Relaxed crystal structures

V3AsN (Cmcm), no spin, relaxed in r2SCAN:
{"group": "Cmcm", "cell": {"a": 3.138, "b": 10.02, "c": 7.525}, "sites": [["V", "4c", 0, 0.0396, 0.25], ["V", "8f", 0, 0.3765, 0.0493], ["As", "4c", 0, 0.7416, 0.25], ["N", "4a", 0, 0, 0]]}

Fe3GeN (I4/mcm), relaxed in r2SCAN:
{"group": "I4/mcm", "cell": {"a": 5.309, "c": 7.958}, "sites": [["Fe", "4a", 0, 0, 0.25], ["Fe", "8h", 0.1882, 0.6882, 0], ["Ge", "4b", 0, 0.5, 0.25], ["N", "4c", 0, 0, 0]]}

Fe3GeN (I4/mcm), no spin, relaxed in r2SCAN:
{"group": "I4/mcm", "cell": {"a": 5.149, "c": 7.563}, "sites": [["Fe", "4a", 0, 0, 0.25], ["Fe", "8h", 0.1953, 0.6953, 0], ["Ge", "4b", 0, 0.5, 0.25], ["N", "4c", 0, 0, 0]]}

Ti3NTe (Cmcm), relaxed in r2SCAN:
{"group": "Cmcm", "cell": {"a": 3.371, "b": 11.117, "c": 8.022}, "sites": [["Ti", "4c", 0, 0.0382, 0.25], ["Ti", "8f", 0, 0.3864, 0.0495], ["Te", "4c", 0, 0.7426, 0.25], ["N", "4a", 0, 0, 0]]}

Ti3BiN (Cmcm), relaxed in r2SCAN:
{"group": "Cmcm", "cell": {"a": 3.213, "b": 12.567, "c": 7.928}, "sites": [["Ti", "4c", 0, 0.043, 0.25], ["Ti", "8f", 0, 0.3992, 0.0619], ["Bi", "4c", 0, 0.7373, 0.25], ["N", "4a", 0, 0, 0]]}

Hf3BiN (Cmcm), no spin, relaxed in r2SCAN:
{"group": "Cmcm", "cell": {"a": 3.336, "b": 13.301, "c": 8.447}, "sites": [["Hf", "4c", 0, 0.0459, 0.25], ["Hf", "8f", 0, 0.3916, 0.0632], ["Bi", "4c", 0, 0.7358, 0.25], ["N", "4a", 0, 0, 0]]}
